Relaxed structures: F-43m SiC(110) on Fm-3m CaF2(110)

3 cells of SiC(110) on 2 of CaF2(110), with [1-1-2] along [001]; the film is strained by +1.8% and +1.8% in the plane and −0.4% along its normal. The learned potential PET-MAD placed the film on the substrate, for up to three pairs of terminations. DFT then relaxed up to 6 Å on each side of the interface, with the rest of the substrate held and the rest of the film rigid, and the same atoms of each slab alone.

The interface (36 C, 20 Ca, 40 F and 36 Si atoms), relaxed in r2SCAN+rVV10:
132
Lattice="0 5.4269 0 -7.6747 0 0 0 0 50.4" pbc="T T F"
F -7.672 1.426 6.992
F -3.835 1.426 6.992
F -7.671 4 7
F -3.834 4 7
Ca -5.753 2.713 7.179
Ca -1.916 2.713 7.179
Ca -7.673 0 8.851
Ca -3.836 0 8.851
F -5.754 1.349 8.954
F -1.917 1.349 8.954
F -5.754 4.078 8.956
F -1.916 4.078 8.956
F -7.673 1.355 10.837
F -3.836 1.355 10.837
F -7.674 4.071 10.838
F -3.836 4.071 10.838
Ca -5.755 2.713 10.873
Ca -1.918 2.713 10.873
Ca -3.837 0 12.767
Ca 0 0 12.767
F -5.756 1.357 12.767
F -1.919 1.357 12.767
F -5.756 4.07 12.767
F -1.919 4.07 12.767
F -3.837 1.357 14.686
F 0 1.357 14.686
Ca -5.756 2.713 14.686
Ca -1.919 2.713 14.686
F -3.837 4.07 14.686
F 0 4.07 14.686
Ca -3.837 0 16.605
Ca 0 0 16.605
F -5.756 1.357 16.605
F -1.919 1.357 16.605
F -5.756 4.07 16.605
F -1.919 4.07 16.605
F -3.837 1.357 18.523
F 0 1.357 18.523
Ca -5.756 2.713 18.523
Ca -1.919 2.713 18.523
F -3.837 4.07 18.523
F 0 4.07 18.523
Ca -0.007 0.001 20.441
F -1.935 1.387 20.413
F -5.775 4.025 20.382
F -5.743 1.299 20.461
F -1.917 4.087 20.47
Ca -3.833 5.422 20.475
F -0.131 1.435 22.311
Ca -5.742 2.578 22.312
F -3.691 1.492 22.399
Ca -1.919 2.873 22.352
F -7.441 4.032 22.417
F -4.139 4.13 22.411
F -1.953 4.944 23.282
F -5.774 0.913 23.9
Ca -0.058 0.013 24.141
Ca -3.778 0.166 24.296
F -1.144 1.839 25.063
F -3.583 3.523 25.114
C -5.914 3.091 26.543
C -0.772 4.936 26.527
C -3.378 1.224 26.555
Si -1.555 1.178 26.622
Si -4.09 2.905 26.611
Si -6.695 4.657 26.872
Si -4.003 0.315 28.023
Si -6.595 2.141 27.998
C -0.819 2.177 28.018
C -3.368 3.948 28.012
Si -1.466 3.962 27.994
C -5.907 0.367 28.065
C -3.375 1.228 29.585
Si -1.464 1.24 29.575
C -5.938 3.04 29.575
Si -4.015 3.033 29.571
Si -6.585 4.842 29.618
C -0.823 4.859 29.573
C -5.928 0.34 31.12
Si -4.011 0.328 31.11
Si -6.576 2.141 31.109
C -0.815 2.147 31.107
C -3.377 3.95 31.106
Si -1.463 3.95 31.105
C -3.375 1.239 32.644
Si -1.461 1.233 32.644
C -5.933 3.048 32.644
Si -4.019 3.042 32.644
Si -6.578 4.851 32.644
C -0.817 4.857 32.644
C -5.933 0.335 34.175
Si -4.019 0.328 34.175
Si -6.578 2.137 34.175
C -0.817 2.144 34.175
Si -1.461 3.946 34.175
C -3.375 3.953 34.175
C -3.375 1.239 35.707
Si -1.461 1.233 35.707
C -5.933 3.048 35.707
Si -4.019 3.042 35.707
Si -6.578 4.851 35.707
C -0.817 4.857 35.707
C -5.933 0.335 37.238
Si -4.019 0.328 37.238
Si -6.578 2.137 37.238
C -0.817 2.144 37.238
Si -1.461 3.946 37.238
C -3.375 3.953 37.238
C -3.374 1.244 38.767
Si -1.461 1.236 38.768
Si -4.019 3.045 38.768
C -5.932 3.053 38.767
Si -6.577 4.854 38.768
C -0.815 4.862 38.767
C -5.937 0.333 40.3
Si -4.022 0.327 40.275
Si -6.581 2.136 40.275
C -0.821 2.142 40.3
Si -1.464 3.945 40.275
C -3.379 3.951 40.3
C -3.357 1.266 41.848
C -5.915 3.075 41.848
C -0.799 4.884 41.848
Si -1.462 1.234 41.877
Si -4.02 3.042 41.877
Si -6.578 4.851 41.877
Si -4.15 0.144 43.09
Si -6.709 1.953 43.09
Si -1.592 3.762 43.09
C -5.896 0.387 43.307
C -0.779 2.196 43.307
C -3.337 4.005 43.307

The strained slab of F-43m SiC(110) alone (36 C and 36 Si atoms), relaxed in r2SCAN+rVV10:
72
Lattice="0 5.4269 0 -7.6747 0 0 0 0 30.24" pbc="T T F"
C -3.37 1.236 6.738
C -5.928 3.045 6.738
C -0.811 4.854 6.739
Si -1.61 1.011 6.946
Si -4.168 2.82 6.945
Si -6.726 4.629 6.946
C -5.944 0.311 8.205
Si -4.047 0.279 8.171
Si -6.605 2.089 8.172
C -0.827 2.119 8.205
C -3.385 3.928 8.205
Si -1.488 3.897 8.172
C -3.411 1.177 9.758
Si -1.496 1.172 9.77
C -5.968 2.988 9.758
Si -4.054 2.981 9.77
Si -6.612 4.791 9.77
C -0.852 4.796 9.759
C -5.961 0.285 11.29
Si -4.047 0.278 11.287
Si -6.605 2.088 11.286
C -0.845 2.093 11.289
C -3.403 3.902 11.289
Si -1.488 3.896 11.287
C -3.405 1.186 12.822
Si -1.491 1.179 12.822
C -5.963 2.995 12.822
Si -4.05 2.989 12.822
Si -6.608 4.797 12.822
C -0.847 4.804 12.822
C -5.963 0.282 14.354
Si -4.05 0.275 14.354
Si -6.608 2.084 14.354
C -0.847 2.091 14.354
C -3.405 3.9 14.354
Si -1.491 3.893 14.354
C -3.405 1.186 15.885
Si -1.491 1.179 15.886
C -5.963 2.995 15.885
Si -4.05 2.989 15.886
Si -6.608 4.797 15.886
C -0.847 4.804 15.885
C -5.963 0.282 17.417
Si -4.05 0.275 17.417
Si -6.608 2.084 17.417
C -0.847 2.091 17.417
C -3.405 3.9 17.417
Si -1.491 3.893 17.417
C -3.404 1.191 18.945
Si -1.491 1.183 18.947
C -5.962 2.999 18.945
Si -4.049 2.991 18.947
Si -6.607 4.801 18.947
C -0.846 4.809 18.945
C -5.967 0.28 20.479
Si -4.053 0.274 20.454
Si -6.611 2.083 20.454
C -0.851 2.088 20.479
C -3.409 3.897 20.479
Si -1.494 3.892 20.454
C -3.387 1.213 22.027
C -5.945 3.022 22.027
C -0.829 4.83 22.027
Si -1.492 1.18 22.055
Si -4.05 2.989 22.055
Si -6.608 4.798 22.055
Si -4.181 0.091 23.268
Si -6.739 1.9 23.268
Si -1.622 3.709 23.268
C -5.926 0.334 23.486
C -0.809 2.143 23.486
C -3.368 3.951 23.486
